Relaxed crystal structures

Cu16B16OSe31 (P2), relaxed in r2SCANh:
{"group": "P2", "cell": {"a": 9.522, "b": 10.659, "c": 10.56, "beta": 89.33}, "sites": [["O", "1a", 0, 0.2091, 0], ["Cu", "2e", 0.1428, -0.0231, 0.1445], ["Cu", "2e", 0.1277, 0.5071, 0.1318], ["Cu", "2e", 0.1278, 0.0071, 0.628], ["Cu", "2e", 0.1255, 0.4971, 0.629], ["Cu", "2e", 0.3785, 0.2519, 0.1229], ["Cu", "2e", 0.3778, 0.7536, 0.1236], ["Cu", "2e", 0.3632, 0.2421, 0.6342], ["Cu", "2e", 0.3757, 0.75, 0.6234], ["B", "2e", 0.0924, 0.253, 0.9053], ["B", "2e", 0.1241, 0.7467, 0.8747], ["B", "2e", 0.1256, 0.2508, 0.3736], ["B", "2e", 0.1263, 0.7469, 0.3788], ["B", "2e", 0.3694, 0.0018, 0.8768], ["B", "2e", 0.3724, 0.498, 0.8768], ["B", "2e", 0.3766, 0.0003, 0.3745], ["B", "2e", 0.3772, 0.4972, 0.3753], ["Se", "1a", 0, 0.6468, 0], ["Se", "1b", 0, 0.1501, 0.5], ["Se", "1b", 0, 0.6428, 0.5], ["Se", "2e", 0.0038, 0.3491, 0.2464], ["Se", "2e", -0.0051, 0.8443, 0.2568], ["Se", "2e", 0.2456, 0.3778, 0.9833], ["Se", "2e", 0.246, 0.8736, 0.9757], ["Se", "2e", 0.2508, 0.3724, 0.4763], ["Se", "2e", 0.2494, 0.8765, 0.4772], ["Se", "2e", 0.2513, 0.126, 0.2718], ["Se", "2e", 0.2558, 0.6269, 0.2764], ["Se", "2e", 0.2333, 0.1264, 0.7922], ["Se", "2e", 0.2514, 0.6233, 0.7747], ["Se", "1c", 0.5, 0.099, 0], ["Se", "1c", 0.5, 0.599, 0], ["Se", "1d", 0.5, 0.1036, 0.5], ["Se", "1d", 0.5, 0.5981, 0.5], ["Se", "2e", 0.5048, 0.3962, 0.25], ["Se", "2e", 0.5045, 0.9009, 0.2501]]}

Cu15B16HSe31S (P1), relaxed in r2SCANh:
{"group": "P1", "cell": {"a": 9.566, "b": 10.587, "c": 10.572, "alpha": 90.03, "beta": 89.95, "gamma": 90}, "sites": [["S", "1a", -0.0046, 0.1606, -0.0075], ["H", "1a", 0.0856, 0.104, 0.0742], ["Cu", "1a", 0.8819, 0.0058, 0.8805], ["Cu", "1a", 0.1261, 0.5021, 0.1255], ["Cu", "1a", 0.8749, 0.5022, 0.8742], ["Cu", "1a", 0.1239, -0.0008, 0.624], ["Cu", "1a", 0.8806, -0.0054, 0.372], ["Cu", "1a", 0.1256, 0.5011, 0.6262], ["Cu", "1a", 0.8748, 0.5001, 0.3746], ["Cu", "1a", 0.3717, 0.246, 0.1293], ["Cu", "1a", 0.6241, 0.2485, 0.8749], ["Cu", "1a", 0.3701, 0.7546, 0.1205], ["Cu", "1a", 0.6253, 0.7507, 0.8774], ["Cu", "1a", 0.3743, 0.2495, 0.6249], ["Cu", "1a", 0.6268, 0.2482, 0.3739], ["Cu", "1a", 0.3754, 0.7494, 0.6246], ["Cu", "1a", 0.6243, 0.7508, 0.3748], ["B", "1a", 0.1265, 0.2513, 0.8741], ["B", "1a", 0.8748, 0.2521, 0.1255], ["B", "1a", 0.1273, 0.7518, 0.8769], ["B", "1a", 0.8791, 0.7507, 0.1274], ["B", "1a", 0.127, 0.2485, 0.3748], ["B", "1a", 0.8752, 0.2489, 0.6246], ["B", "1a", 0.1231, 0.7504, 0.3739], ["B", "1a", 0.8745, 0.7504, 0.625], ["B", "1a", 0.3719, -0.0025, 0.8771], ["B", "1a", 0.6251, -0.0003, 0.124], ["B", "1a", 0.3754, 0.5, 0.875], ["B", "1a", 0.6245, 0.5002, 0.1263], ["B", "1a", 0.3717, 0.0004, 0.3728], ["B", "1a", 0.6243, -0.0011, 0.6253], ["B", "1a", 0.375, 0.4993, 0.375], ["B", "1a", 0.625, 0.4997, 0.6248], ["Se", "1a", 0.0004, 0.6489, -0.0004], ["Se", "1a", -0.0007, 0.1487, 0.4993], ["Se", "1a", -0.0003, 0.649, 0.5005], ["Se", "1a", 0.0015, 0.3507, 0.2486], ["Se", "1a", -0.0009, 0.3503, 0.7512], ["Se", "1a", 0.0099, 0.8523, 0.2441], ["Se", "1a", -0.0002, 0.8508, 0.7508], ["Se", "1a", 0.2505, 0.374, 0.9777], ["Se", "1a", 0.7502, 0.3749, 0.0226], ["Se", "1a", 0.2387, 0.8831, 0.9796], ["Se", "1a", 0.7533, 0.876, 0.0242], ["Se", "1a", 0.2492, 0.3751, 0.4761], ["Se", "1a", 0.7506, 0.3743, 0.5242], ["Se", "1a", 0.2503, 0.874, 0.476], ["Se", "1a", 0.7504, 0.8753, 0.5233], ["Se", "1a", 0.2403, 0.1199, 0.2715], ["Se", "1a", 0.7512, 0.1242, 0.7269], ["Se", "1a", 0.2517, 0.6254, 0.2744], ["Se", "1a", 0.7488, 0.6255, 0.7259], ["Se", "1a", 0.2486, 0.1245, 0.7744], ["Se", "1a", 0.7539, 0.1234, 0.2245], ["Se", "1a", 0.2508, 0.6253, 0.7753], ["Se", "1a", 0.7504, 0.6255, 0.2261], ["Se", "1a", 0.4989, 0.1005, 0.0003], ["Se", "1a", 0.4989, 0.6011, 0.0011], ["Se", "1a", 0.4993, 0.1009, 0.4992], ["Se", "1a", 0.5005, 0.6001, 0.4997], ["Se", "1a", 0.4999, 0.3972, 0.2501], ["Se", "1a", 0.5, 0.3985, 0.7501], ["Se", "1a", 0.4995, 0.8993, 0.249], ["Se", "1a", 0.4989, 0.8984, 0.751]]}

Cu16AlB15OSe31 (P1), relaxed in r2SCANh:
{"group": "P1", "cell": {"a": 9.63, "b": 10.64, "c": 10.606, "alpha": 89.85, "beta": 89.51, "gamma": 90.16}, "sites": [["O", "1a", 0.9777, 0.1921, 0.0208], ["Al", "1a", 0.0962, 0.2406, 0.9048], ["Cu", "1a", 0.1447, -0.0196, 0.1401], ["Cu", "1a", 0.8544, -0.0217, 0.8539], ["Cu", "1a", 0.1237, 0.5066, 0.1336], ["Cu", "1a", 0.8683, 0.5034, 0.8735], ["Cu", "1a", 0.1255, 0.0023, 0.623], ["Cu", "1a", 0.8749, 0.0031, 0.3728], ["Cu", "1a", 0.127, 0.5001, 0.6255], ["Cu", "1a", 0.8754, 0.4985, 0.3724], ["Cu", "1a", 0.3819, 0.2486, 0.1243], ["Cu", "1a", 0.6234, 0.253, 0.8778], ["Cu", "1a", 0.3747, 0.7519, 0.1241], ["Cu", "1a", 0.6347, 0.7543, 0.8771], ["Cu", "1a", 0.3724, 0.2478, 0.6294], ["Cu", "1a", 0.6248, 0.2455, 0.368], ["Cu", "1a", 0.3738, 0.7498, 0.6241], ["Cu", "1a", 0.6251, 0.7504, 0.3758], ["B", "1a", 0.8927, 0.2417, 0.1114], ["B", "1a", 0.1243, 0.7466, 0.8748], ["B", "1a", 0.8774, 0.7479, 0.126], ["B", "1a", 0.1247, 0.2518, 0.375], ["B", "1a", 0.868, 0.2532, 0.6188], ["B", "1a", 0.1263, 0.7482, 0.3776], ["B", "1a", 0.8747, 0.7472, 0.6212], ["B", "1a", 0.379, -0.0061, 0.8729], ["B", "1a", 0.6282, 0.0006, 0.1262], ["B", "1a", 0.3794, 0.5047, 0.879], ["B", "1a", 0.627, 0.5013, 0.1242], ["B", "1a", 0.3757, -0.0008, 0.3742], ["B", "1a", 0.6246, -0.0016, 0.6241], ["B", "1a", 0.3761, 0.4995, 0.3757], ["B", "1a", 0.6226, 0.4993, 0.6237], ["Se", "1a", -0.001, 0.6468, 0], ["Se", "1a", -0.0011, 0.15, 0.4996], ["Se", "1a", 0.0003, 0.6453, 0.4992], ["Se", "1a", 0.0016, 0.349, 0.2502], ["Se", "1a", 0.9858, 0.3545, 0.7411], ["Se", "1a", -0.0015, 0.8468, 0.2543], ["Se", "1a", 0.0037, 0.8454, 0.7445], ["Se", "1a", 0.2587, 0.3874, 0.9898], ["Se", "1a", 0.7503, 0.3766, 0.0243], ["Se", "1a", 0.2478, 0.8732, 0.9742], ["Se", "1a", 0.7574, 0.8775, 0.0274], ["Se", "1a", 0.2516, 0.3733, 0.477], ["Se", "1a", 0.7428, 0.3741, 0.5183], ["Se", "1a", 0.2496, 0.8753, 0.4763], ["Se", "1a", 0.7517, 0.8756, 0.5223], ["Se", "1a", 0.2514, 0.1267, 0.2729], ["Se", "1a", 0.7464, 0.1275, 0.7249], ["Se", "1a", 0.253, 0.6269, 0.2768], ["Se", "1a", 0.7475, 0.6256, 0.7224], ["Se", "1a", 0.2519, 0.1146, 0.7784], ["Se", "1a", 0.7549, 0.1247, 0.2207], ["Se", "1a", 0.2508, 0.6235, 0.7754], ["Se", "1a", 0.7503, 0.6252, 0.2264], ["Se", "1a", 0.5022, 0.0967, -0.0012], ["Se", "1a", 0.5055, 0.6066, 0.0001], ["Se", "1a", 0.4991, 0.1003, 0.5], ["Se", "1a", 0.4989, 0.6008, 0.5002], ["Se", "1a", 0.5021, 0.4009, 0.2502], ["Se", "1a", 0.4979, 0.3999, 0.7517], ["Se", "1a", 0.5013, 0.8986, 0.25], ["Se", "1a", 0.5034, 0.8938, 0.7492]]}

Cu16SiB15NSe31 (P1), relaxed in r2SCANh:
{"group": "P1", "cell": {"a": 9.603, "b": 10.585, "c": 10.535, "alpha": 90.04, "beta": 89.58, "gamma": 90.03}, "sites": [["N", "1a", 0.9878, 0.1709, 0.0119], ["Si", "1a", 0.0969, 0.2364, 0.9016], ["Cu", "1a", 0.0981, 0.0257, 0.0982], ["Cu", "1a", 0.8979, 0.0295, 0.9041], ["Cu", "1a", 0.1206, 0.5047, 0.1333], ["Cu", "1a", 0.8695, 0.5042, 0.8748], ["Cu", "1a", 0.1203, -0.0021, 0.625], ["Cu", "1a", 0.8761, -0.0001, 0.3724], ["Cu", "1a", 0.126, 0.504, 0.624], ["Cu", "1a", 0.8774, 0.4991, 0.3708], ["Cu", "1a", 0.3779, 0.2464, 0.1282], ["Cu", "1a", 0.6252, 0.2502, 0.875], ["Cu", "1a", 0.3738, 0.7517, 0.1232], ["Cu", "1a", 0.629, 0.7514, 0.8778], ["Cu", "1a", 0.3723, 0.249, 0.627], ["Cu", "1a", 0.6272, 0.2455, 0.3689], ["Cu", "1a", 0.3741, 0.7505, 0.6241], ["Cu", "1a", 0.6247, 0.7506, 0.3752], ["B", "1a", 0.8973, 0.2319, 0.1069], ["B", "1a", 0.1228, 0.7516, 0.8764], ["B", "1a", 0.8763, 0.7512, 0.1249], ["B", "1a", 0.1255, 0.25, 0.3735], ["B", "1a", 0.8682, 0.25, 0.6209], ["B", "1a", 0.1252, 0.7526, 0.3741], ["B", "1a", 0.8738, 0.7526, 0.6255], ["B", "1a", 0.3767, -0.0054, 0.8773], ["B", "1a", 0.628, -0.0013, 0.1248], ["B", "1a", 0.377, 0.5035, 0.8757], ["B", "1a", 0.6285, 0.4984, 0.1235], ["B", "1a", 0.3734, 0, 0.3731], ["B", "1a", 0.6261, -0.0001, 0.6266], ["B", "1a", 0.3754, 0.4994, 0.3753], ["B", "1a", 0.6234, 0.4994, 0.6234], ["Se", "1a", -0.0007, 0.6479, 0.0003], ["Se", "1a", -0.0009, 0.149, 0.4998], ["Se", "1a", -0.0012, 0.6514, 0.4991], ["Se", "1a", 0.0006, 0.3445, 0.2467], ["Se", "1a", 0.9898, 0.354, 0.7446], ["Se", "1a", 0.004, 0.8538, 0.2453], ["Se", "1a", 0.9943, 0.8541, 0.7558], ["Se", "1a", 0.2538, 0.3821, 0.9879], ["Se", "1a", 0.7533, 0.3726, 0.0222], ["Se", "1a", 0.2434, 0.8783, 0.9805], ["Se", "1a", 0.7566, 0.8784, 0.0213], ["Se", "1a", 0.2494, 0.3742, 0.4763], ["Se", "1a", 0.7468, 0.3745, 0.5195], ["Se", "1a", 0.2494, 0.8758, 0.4766], ["Se", "1a", 0.75, 0.8761, 0.523], ["Se", "1a", 0.2445, 0.122, 0.2709], ["Se", "1a", 0.7536, 0.1235, 0.7287], ["Se", "1a", 0.2517, 0.6266, 0.2755], ["Se", "1a", 0.7477, 0.6258, 0.7239], ["Se", "1a", 0.2505, 0.1167, 0.7767], ["Se", "1a", 0.7556, 0.123, 0.2195], ["Se", "1a", 0.2492, 0.6264, 0.7756], ["Se", "1a", 0.7505, 0.6259, 0.2252], ["Se", "1a", 0.5012, 0.0988, -0.0005], ["Se", "1a", 0.5021, 0.6027, 0.0006], ["Se", "1a", 0.4995, 0.1017, 0.5002], ["Se", "1a", 0.4992, 0.6007, 0.4998], ["Se", "1a", 0.502, 0.3987, 0.2499], ["Se", "1a", 0.4982, 0.3986, 0.7507], ["Se", "1a", 0.5004, 0.8984, 0.2494], ["Se", "1a", 0.5013, 0.8958, 0.7507]]}

Cu15BeB16PSe31 (P1), relaxed in r2SCANh:
{"group": "P1", "cell": {"a": 9.634, "b": 10.539, "c": 10.528, "alpha": 89.97, "beta": 89.91, "gamma": 89.94}, "sites": [["P", "1a", 0.004, 0.1441, 0.0052], ["Be", "1a", 0.1177, 0.0089, 0.1168], ["Cu", "1a", 0.8835, 0.0113, 0.8839], ["Cu", "1a", 0.1239, 0.4997, 0.1257], ["Cu", "1a", 0.8753, 0.4987, 0.8733], ["Cu", "1a", 0.1257, 0.0007, 0.6269], ["Cu", "1a", 0.8741, 0.0002, 0.3745], ["Cu", "1a", 0.1235, 0.4988, 0.626], ["Cu", "1a", 0.8762, 0.5006, 0.3757], ["Cu", "1a", 0.3751, 0.2513, 0.1257], ["Cu", "1a", 0.6257, 0.2512, 0.8744], ["Cu", "1a", 0.3757, 0.7498, 0.1233], ["Cu", "1a", 0.6239, 0.7492, 0.8735], ["Cu", "1a", 0.3729, 0.2504, 0.6255], ["Cu", "1a", 0.6261, 0.2496, 0.3748], ["Cu", "1a", 0.3739, 0.7497, 0.6261], ["Cu", "1a", 0.6253, 0.7488, 0.3754], ["B", "1a", 0.1201, 0.2412, 0.8852], ["B", "1a", 0.8828, 0.2426, 0.1196], ["B", "1a", 0.1204, 0.7521, 0.8773], ["B", "1a", 0.8739, 0.7528, 0.1214], ["B", "1a", 0.1214, 0.2496, 0.3717], ["B", "1a", 0.8748, 0.2498, 0.6264], ["B", "1a", 0.1282, 0.7535, 0.3731], ["B", "1a", 0.8752, 0.7514, 0.6251], ["B", "1a", 0.3745, 0.0031, 0.8766], ["B", "1a", 0.6261, 0, 0.1247], ["B", "1a", 0.3733, 0.4996, 0.8763], ["B", "1a", 0.6278, 0.4991, 0.1239], ["B", "1a", 0.3751, -0.002, 0.3728], ["B", "1a", 0.6237, 0.0008, 0.625], ["B", "1a", 0.3746, 0.4999, 0.3744], ["B", "1a", 0.6246, 0.4998, 0.6249], ["Se", "1a", -0.0019, 0.6486, 0], ["Se", "1a", -0.0001, 0.1481, 0.4998], ["Se", "1a", 0.0011, 0.6524, 0.4978], ["Se", "1a", -0.0022, 0.3502, 0.2493], ["Se", "1a", 0.0009, 0.3466, 0.7531], ["Se", "1a", 0.004, 0.8583, 0.2435], ["Se", "1a", -0.0029, 0.854, 0.752], ["Se", "1a", 0.2485, 0.3746, 0.9773], ["Se", "1a", 0.7532, 0.3731, 0.0232], ["Se", "1a", 0.2457, 0.8802, 0.9822], ["Se", "1a", 0.7486, 0.8757, 0.0207], ["Se", "1a", 0.2489, 0.373, 0.4734], ["Se", "1a", 0.7504, 0.375, 0.5241], ["Se", "1a", 0.2507, 0.8759, 0.4764], ["Se", "1a", 0.7491, 0.8752, 0.5235], ["Se", "1a", 0.2457, 0.12, 0.2675], ["Se", "1a", 0.7501, 0.1239, 0.7268], ["Se", "1a", 0.25, 0.6257, 0.2726], ["Se", "1a", 0.7506, 0.6249, 0.7253], ["Se", "1a", 0.2501, 0.1257, 0.7761], ["Se", "1a", 0.7501, 0.1248, 0.225], ["Se", "1a", 0.248, 0.6275, 0.7766], ["Se", "1a", 0.7521, 0.6265, 0.2258], ["Se", "1a", 0.501, 0.1025, 0.0005], ["Se", "1a", 0.5007, 0.6006, -0.0005], ["Se", "1a", 0.4978, 0.1018, 0.4985], ["Se", "1a", 0.4987, 0.601, 0.5002], ["Se", "1a", 0.5014, 0.3992, 0.2502], ["Se", "1a", 0.4985, 0.3993, 0.7498], ["Se", "1a", 0.5011, 0.8975, 0.2492], ["Se", "1a", 0.498, 0.8991, 0.7511]]}

Cu15BeB16PSe31 (P1), relaxed in PBEsol:
{"group": "P1", "cell": {"a": 9.648, "b": 10.436, "c": 10.426, "alpha": 89.98, "beta": 89.93, "gamma": 89.95}, "sites": [["P", "1a", 0.0039, 0.144, 0.0051], ["Be", "1a", 0.1175, 0.0079, 0.1172], ["Cu", "1a", 0.884, 0.0101, 0.884], ["Cu", "1a", 0.124, 0.4997, 0.1257], ["Cu", "1a", 0.8752, 0.4987, 0.8733], ["Cu", "1a", 0.1256, 0.0005, 0.6267], ["Cu", "1a", 0.8745, 0.0001, 0.3741], ["Cu", "1a", 0.1238, 0.499, 0.6257], ["Cu", "1a", 0.876, 0.5006, 0.3758], ["Cu", "1a", 0.3744, 0.2507, 0.1258], ["Cu", "1a", 0.6257, 0.2509, 0.8743], ["Cu", "1a", 0.3754, 0.7501, 0.1235], ["Cu", "1a", 0.6239, 0.7493, 0.8738], ["Cu", "1a", 0.3729, 0.2504, 0.6254], ["Cu", "1a", 0.6261, 0.2495, 0.3746], ["Cu", "1a", 0.3742, 0.7496, 0.6261], ["Cu", "1a", 0.6253, 0.749, 0.3755], ["B", "1a", 0.1198, 0.2416, 0.8847], ["B", "1a", 0.8826, 0.2431, 0.1196], ["B", "1a", 0.1209, 0.7519, 0.8771], ["B", "1a", 0.874, 0.7524, 0.1216], ["B", "1a", 0.1216, 0.2494, 0.3719], ["B", "1a", 0.8749, 0.2499, 0.6264], ["B", "1a", 0.128, 0.7532, 0.3732], ["B", "1a", 0.8753, 0.7512, 0.6253], ["B", "1a", 0.3742, 0.003, 0.8764], ["B", "1a", 0.6261, 0, 0.1247], ["B", "1a", 0.3733, 0.4994, 0.8761], ["B", "1a", 0.6276, 0.4991, 0.124], ["B", "1a", 0.375, -0.0018, 0.3732], ["B", "1a", 0.624, 0.0009, 0.6252], ["B", "1a", 0.3746, 0.4997, 0.3745], ["B", "1a", 0.6247, 0.4997, 0.625], ["Se", "1a", -0.0017, 0.6466, -0.0001], ["Se", "1a", -0.0002, 0.1466, 0.5], ["Se", "1a", 0.0011, 0.6504, 0.4981], ["Se", "1a", -0.0022, 0.352, 0.2493], ["Se", "1a", 0.0011, 0.3486, 0.7528], ["Se", "1a", 0.0038, 0.859, 0.2439], ["Se", "1a", 0.9973, 0.8554, 0.752], ["Se", "1a", 0.2483, 0.3744, 0.9785], ["Se", "1a", 0.753, 0.3731, 0.0218], ["Se", "1a", 0.2458, 0.8798, 0.9832], ["Se", "1a", 0.749, 0.8758, 0.0191], ["Se", "1a", 0.2488, 0.3731, 0.4752], ["Se", "1a", 0.7503, 0.3749, 0.5225], ["Se", "1a", 0.2508, 0.8757, 0.4783], ["Se", "1a", 0.7494, 0.8753, 0.522], ["Se", "1a", 0.2456, 0.1201, 0.2665], ["Se", "1a", 0.7509, 0.1237, 0.7288], ["Se", "1a", 0.2501, 0.6255, 0.2712], ["Se", "1a", 0.7504, 0.6249, 0.7269], ["Se", "1a", 0.2496, 0.1259, 0.7744], ["Se", "1a", 0.7504, 0.1251, 0.2263], ["Se", "1a", 0.2482, 0.6271, 0.7748], ["Se", "1a", 0.7518, 0.6263, 0.2275], ["Se", "1a", 0.5009, 0.104, 0.0005], ["Se", "1a", 0.5005, 0.602, -0.0004], ["Se", "1a", 0.4982, 0.1036, 0.4988], ["Se", "1a", 0.4989, 0.6024, 0.5002], ["Se", "1a", 0.5011, 0.3974, 0.2501], ["Se", "1a", 0.4987, 0.3975, 0.7499], ["Se", "1a", 0.5012, 0.8962, 0.2494], ["Se", "1a", 0.4982, 0.8976, 0.7511]]}

LiCu15B16OSe31 (P1), relaxed in r2SCANh:
{"group": "P1", "cell": {"a": 9.49, "b": 10.655, "c": 10.552, "alpha": 89.83, "beta": 89.27, "gamma": 90.06}, "sites": [["O", "1a", 0.0044, 0.203, 0.0053], ["Li", "1a", 0.0725, 0.038, 0.0955], ["Cu", "1a", 0.8516, -0.0281, 0.851], ["Cu", "1a", 0.1282, 0.5084, 0.1312], ["Cu", "1a", 0.8732, 0.5076, 0.867], ["Cu", "1a", 0.1275, 0.0076, 0.6271], ["Cu", "1a", 0.8781, 0.0015, 0.3695], ["Cu", "1a", 0.1243, 0.4989, 0.6298], ["Cu", "1a", 0.8744, 0.4979, 0.3717], ["Cu", "1a", 0.3754, 0.2489, 0.1267], ["Cu", "1a", 0.6215, 0.2518, 0.8772], ["Cu", "1a", 0.377, 0.7545, 0.1205], ["Cu", "1a", 0.6238, 0.7551, 0.8765], ["Cu", "1a", 0.3633, 0.2426, 0.6334], ["Cu", "1a", 0.6365, 0.2434, 0.3672], ["Cu", "1a", 0.3757, 0.7494, 0.6229], ["Cu", "1a", 0.6235, 0.7516, 0.3757], ["B", "1a", 0.095, 0.2517, 0.9058], ["B", "1a", 0.9067, 0.2548, 0.0971], ["B", "1a", 0.1261, 0.7481, 0.8762], ["B", "1a", 0.8788, 0.7472, 0.1271], ["B", "1a", 0.1274, 0.2513, 0.374], ["B", "1a", 0.8745, 0.2497, 0.6268], ["B", "1a", 0.1271, 0.7493, 0.3759], ["B", "1a", 0.8741, 0.7473, 0.6197], ["B", "1a", 0.3674, -0.0002, 0.8789], ["B", "1a", 0.6298, 0.0027, 0.1236], ["B", "1a", 0.3729, 0.498, 0.8768], ["B", "1a", 0.6284, 0.4982, 0.124], ["B", "1a", 0.373, 0.0011, 0.3723], ["B", "1a", 0.6215, 0.0003, 0.6241], ["B", "1a", 0.3773, 0.4973, 0.3755], ["B", "1a", 0.623, 0.4975, 0.6248], ["Se", "1a", -0.0006, 0.6466, -0.0008], ["Se", "1a", -0.0008, 0.1503, 0.4996], ["Se", "1a", 0.0003, 0.6448, 0.4978], ["Se", "1a", 0.0039, 0.3509, 0.247], ["Se", "1a", -0.0038, 0.3473, 0.7557], ["Se", "1a", 0.0059, 0.848, 0.2478], ["Se", "1a", 0.0061, 0.8438, 0.7422], ["Se", "1a", 0.246, 0.3771, 0.9844], ["Se", "1a", 0.7559, 0.3773, 0.0163], ["Se", "1a", 0.2388, 0.8777, 0.9806], ["Se", "1a", 0.755, 0.8746, 0.0259], ["Se", "1a", 0.2499, 0.3737, 0.4773], ["Se", "1a", 0.75, 0.3727, 0.5246], ["Se", "1a", 0.2498, 0.8762, 0.477], ["Se", "1a", 0.7505, 0.8769, 0.5215], ["Se", "1a", 0.2428, 0.1226, 0.2712], ["Se", "1a", 0.7465, 0.1255, 0.7274], ["Se", "1a", 0.2574, 0.6272, 0.2759], ["Se", "1a", 0.7445, 0.6274, 0.723], ["Se", "1a", 0.2333, 0.1264, 0.7925], ["Se", "1a", 0.7675, 0.1267, 0.2095], ["Se", "1a", 0.2517, 0.6237, 0.7757], ["Se", "1a", 0.749, 0.6241, 0.2261], ["Se", "1a", 0.4994, 0.0994, 0.0003], ["Se", "1a", 0.501, 0.599, -0.0003], ["Se", "1a", 0.4979, 0.1037, 0.4985], ["Se", "1a", 0.5006, 0.5981, 0.4996], ["Se", "1a", 0.5044, 0.3955, 0.25], ["Se", "1a", 0.4953, 0.3962, 0.7501], ["Se", "1a", 0.5025, 0.9016, 0.2491], ["Se", "1a", 0.4939, 0.9005, 0.7504]]}

LiCu15B16OSe31 (P1), relaxed in r2SCANh:
{"group": "P1", "cell": {"a": 9.675, "b": 9.648, "c": 12.057, "alpha": 81.05, "beta": 95.79, "gamma": 75.82}, "sites": [["O", "1a", 0.2048, 0.9034, 0.9472], ["Li", "1a", 0.0742, 0.0921, 0.989], ["Cu", "1a", 0.5788, 0.9087, 0.89], ["Cu", "1a", 0.066, 0.654, 0.7627], ["Cu", "1a", 0.5625, 0.4105, 0.6366], ["Cu", "1a", 0.0662, 0.1513, 0.526], ["Cu", "1a", 0.5616, 0.906, 0.3883], ["Cu", "1a", 0.0685, 0.6558, 0.2628], ["Cu", "1a", 0.5599, 0.4122, 0.1395], ["Cu", "1a", 0.9038, 0.8272, 0.993], ["Cu", "1a", 0.4452, 0.5846, 0.8595], ["Cu", "1a", 0.9412, 0.3384, 0.7398], ["Cu", "1a", 0.4421, 0.0913, 0.6116], ["Cu", "1a", 0.939, 0.8423, 0.486], ["Cu", "1a", 0.4212, 0.603, 0.348], ["Cu", "1a", 0.9374, 0.339, 0.2356], ["Cu", "1a", 0.4327, 0.0939, 0.1075], ["B", "1a", 0.2976, 0.8022, 0.0418], ["B", "1a", 0.8121, 0.533, 0.9538], ["B", "1a", 0.3169, 0.2789, 0.8294], ["B", "1a", 0.8209, 0.0311, 0.7067], ["B", "1a", 0.3128, 0.7824, 0.578], ["B", "1a", 0.8119, 0.5304, 0.4531], ["B", "1a", 0.3122, 0.2797, 0.3281], ["B", "1a", 0.8073, 0.0357, 0.2047], ["B", "1a", 0.2092, 0.9461, 0.8275], ["B", "1a", 0.689, 0.7185, 0.672], ["B", "1a", 0.1876, 0.4685, 0.5457], ["B", "1a", 0.6874, 0.2197, 0.4236], ["B", "1a", 0.1809, 0.9713, 0.2915], ["B", "1a", 0.6797, 0.7188, 0.1734], ["B", "1a", 0.1862, 0.4663, 0.0449], ["B", "1a", 0.6883, 0.2237, 0.9248], ["Se", "1a", 0.6491, 0.6768, 0.8377], ["Se", "1a", 0.1516, 0.4227, 0.7118], ["Se", "1a", 0.6532, 0.1756, 0.5911], ["Se", "1a", 0.1474, 0.9266, 0.4612], ["Se", "1a", 0.6416, 0.673, 0.3385], ["Se", "1a", 0.1478, 0.4241, 0.2114], ["Se", "1a", 0.6426, 0.1788, 0.0882], ["Se", "1a", 0.3572, 0.0706, 0.7921], ["Se", "1a", 0.8521, 0.8252, 0.6642], ["Se", "1a", 0.3487, 0.5774, 0.5328], ["Se", "1a", 0.8537, 0.3215, 0.4159], ["Se", "1a", 0.3472, 0.0746, 0.2859], ["Se", "1a", 0.8431, 0.8244, 0.1729], ["Se", "1a", 0.3449, 0.5783, 0.0321], ["Se", "1a", 0.8526, 0.3257, 0.9188], ["Se", "1a", 0.4984, 0.8547, 0.0673], ["Se", "1a", 0.0003, 0.6022, 0.9473], ["Se", "1a", 0.5027, 0.3481, 0.8219], ["Se", "1a", 0.0139, 0.0892, 0.716], ["Se", "1a", 0.5004, 0.8509, 0.5738], ["Se", "1a", -0.0011, 0.6013, 0.4474], ["Se", "1a", 0.4977, 0.3524, 0.3249], ["Se", "1a", -0.0058, 0.1019, 0.1903], ["Se", "1a", 0.243, 0.2717, 0.9838], ["Se", "1a", 0.7623, 0.0281, 0.8681], ["Se", "1a", 0.2562, 0.767, 0.7423], ["Se", "1a", 0.7536, 0.5229, 0.6149], ["Se", "1a", 0.251, 0.2728, 0.4891], ["Se", "1a", 0.7481, 0.0258, 0.3652], ["Se", "1a", 0.2401, 0.788, 0.2174], ["Se", "1a", 0.7495, 0.526, 0.1147]]}
